Relaxed point defects in GeGa3Co4 (Im-3m)

Each is one defect in a periodic cell, named by the atoms that it adds and removes. Nearby atoms may have rearranged, and its site needn't be the most stable one. Unless it was free, the lattice is the bulk crystal's, which may come from another functional.

One Co vacancy (Co31Ga24Ge8, net moment 2.5 μB), relaxed in r2SCAN:
63
Lattice="5.786 5.786 5.5934 -5.786 5.786 5.5934 -5.786 -5.786 5.5934" pbc="T T T"
Co -1.426 -1.426 1.405
Ga 0.061 0.061 2.748
Ge -2.89 -2.89 2.798
Ga -2.892 -0.006 2.807
Ga 0.058 2.835 2.752
Ge -2.886 2.895 2.804
Ge 2.856 2.856 2.774
Co -4.338 -1.472 4.209
Co -1.446 -1.446 4.195
Co -4.338 1.445 4.195
Co -1.421 1.445 4.181
Co 1.456 1.456 4.244
Co -1.446 4.339 4.195
Co 1.439 4.326 4.191
Co 4.339 4.339 4.195
Ge -5.749 -5.749 5.616
Ga -5.728 -2.951 5.638
Ga -2.954 -2.954 5.642
Ga -2.887 -0.001 5.584
Ge -0.003 -0.003 5.592
Ga -2.887 2.894 5.584
Ga -0.008 2.902 5.598
Ga 2.903 2.903 5.6
Co -7.203 -1.476 6.992
Co -1.467 -1.467 6.985
Co -4.335 -1.404 6.997
Co -7.225 1.444 6.993
Co -4.339 1.446 6.992
Co -1.454 1.449 6.99
Co 1.446 1.446 6.992
Co -4.344 4.297 6.986
Co 1.444 4.347 6.993
Co -1.476 4.369 6.992
Co -1.404 7.237 6.997
Co 1.446 7.232 6.992
Co 4.297 7.228 6.986
Ga -2.951 5.844 8.346
Ga -8.671 -0.009 8.386
Ga -5.792 -0.001 8.4
Ga -2.886 -0.002 8.401
Ga -0.01 -0.01 8.383
Ga -5.792 2.894 8.4
Ge -2.891 2.9 8.397
Ga -0.009 2.901 8.386
Ga -0.001 5.78 8.4
Ga -0.002 8.685 8.401
Co 1.437 1.437 9.739
Co -10.118 -1.433 9.793
Co -7.258 1.448 9.802
Co -4.341 1.448 9.788
Co -1.433 1.454 9.793
Co -1.446 4.339 9.788
Co -4.341 4.365 9.775
Co -1.46 7.225 9.784
Ge -5.793 -0.002 11.18
Ga -2.891 -0.006 11.176
Ga -8.737 0.058 11.231
Ga -5.787 2.899 11.177
Ga -2.892 2.899 11.177
Ga -2.884 5.778 11.191
Ge -0.002 5.779 11.18
Ga -0.006 8.681 11.176
Co -4.337 4.332 12.584

One Ga vacancy (Co32Ga23Ge8, net moment 0.5 μB), relaxed in r2SCAN:
63
Lattice="5.786 5.786 5.5934 -5.786 5.786 5.5934 -5.786 -5.786 5.5934" pbc="T T T"
Ge 0.01 0.01 0.014
Co -1.432 -1.432 1.409
Ga 0.058 0.058 2.748
Ga -2.895 -0.007 2.804
Ga 0.034 2.841 2.769
Ge -2.89 2.893 2.804
Ge -2.889 -2.889 2.92
Co -1.428 -1.428 4.197
Co -4.341 1.442 4.198
Co -1.426 1.439 4.184
Co 1.464 1.464 4.23
Co -1.452 4.342 4.203
Co 1.454 4.305 4.172
Co 4.324 4.324 4.186
Ga -5.657 -2.978 5.649
Ga -2.889 -0.032 5.576
Ge 0.014 0.014 5.589
Ga -2.892 2.894 5.585
Ga -0.007 2.899 5.6
Ga 2.9 2.9 5.613
Ge 0.007 5.764 5.585
Ga 2.891 5.775 5.585
Co -2.933 -2.933 5.748
Co -7.206 -1.489 6.986
Co -4.345 -1.401 6.988
Co -1.433 -1.433 6.985
Co -7.232 1.448 6.992
Co -4.338 1.445 6.989
Co -1.464 1.451 6.989
Co 1.451 1.451 6.992
Co -4.342 4.305 6.985
Co 1.448 4.34 6.992
Co -1.489 4.366 6.986
Co -1.401 7.227 6.988
Ge -2.931 -2.931 8.295
Ga -8.669 -0.012 8.386
Ga -5.796 -0.001 8.398
Ga -2.886 0.008 8.405
Ga -0.004 -0.004 8.386
Ga -5.793 2.891 8.398
Ge -2.893 2.896 8.397
Ga -0.012 2.903 8.386
Ga -2.945 5.82 8.363
Ga -0.001 5.776 8.398
Ga 0.008 8.686 8.405
Co 1.427 1.427 9.726
Co -10.117 -1.429 9.804
Co -7.233 1.422 9.803
Co -4.344 1.445 9.792
Co -1.429 1.455 9.804
Co -1.444 4.334 9.796
Co 1.422 4.339 9.803
Co -4.347 4.36 9.778
Co -1.481 7.24 9.766
Ga -8.764 0.129 11.243
Ga -5.818 2.897 11.17
Ga -2.892 2.894 11.178
Ga -2.887 5.779 11.193
Ge -0.022 5.793 11.178
Ga -0.011 8.677 11.178
Co -4.341 1.448 12.583
Co -1.481 1.444 12.579
Co -4.335 4.322 12.583

One Ge vacancy (Co32Ga24Ge7, net moment 0.6 μB), relaxed in r2SCAN:
63
Lattice="5.786 5.786 5.5934 -5.786 5.786 5.5934 -5.786 -5.786 5.5934" pbc="T T T"
Co 0.014 0.014 0.101
Co -1.471 -1.471 1.427
Ga 0.069 0.07 2.642
Ge -2.885 -2.885 2.799
Ga -2.903 -0.003 2.819
Ga 0.051 2.865 2.769
Ge 2.86 2.86 2.772
Co -4.346 -1.467 4.228
Co -1.425 -1.425 4.193
Co -4.339 1.448 4.208
Co -1.398 1.432 4.168
Co 1.443 1.443 4.222
Co -4.279 4.311 4.181
Co 1.443 4.334 4.196
Co 4.284 4.285 4.164
Co -1.442 4.35 4.207
Ga -5.702 -3.059 5.648
Ga -2.925 -2.924 5.638
Ge -5.783 -0.005 5.59
Ga -2.882 0.005 5.587
Ge 0 0 5.597
Ga -2.859 2.875 5.586
Ga -0.003 2.902 5.6
Ga 2.878 2.878 5.602
Co -7.186 -1.468 6.984
Co -1.451 -1.45 6.986
Co -4.337 -1.413 6.995
Co -7.208 1.447 6.986
Co -4.344 1.449 6.988
Co -1.434 1.434 6.989
Co 1.429 1.429 6.986
Co -4.309 4.27 7.002
Co -1.468 4.386 6.984
Co 1.446 4.365 6.986
Co -1.413 7.235 6.995
Co 1.448 7.229 6.988
Ge -8.676 -2.882 8.399
Ga -8.659 -0.007 8.382
Ga -5.787 0.006 8.403
Ga -2.888 0.005 8.395
Ga -5.79 2.883 8.413
Ge -2.882 2.896 8.399
Ga -0.007 2.913 8.382
Ga -2.921 5.837 8.363
Ga 0.005 5.786 8.403
Ga 0.005 8.684 8.395
Ga -0.007 -0.007 8.538
Co 1.496 1.496 9.694
Co -7.254 1.441 9.822
Co -4.338 1.447 9.801
Co -1.476 1.508 9.774
Co -1.436 4.344 9.801
Co -4.354 4.389 9.761
Co -1.453 7.229 9.79
Ge -5.791 0.003 11.183
Ga -2.82 -0.003 11.168
Ga -8.846 0.085 11.242
Ga -5.782 2.904 11.181
Ga -2.911 2.927 11.18
Ga -2.884 5.783 11.193
Ga -0.003 8.752 11.168
Co -1.516 1.477 12.596
Co -4.352 4.353 12.583
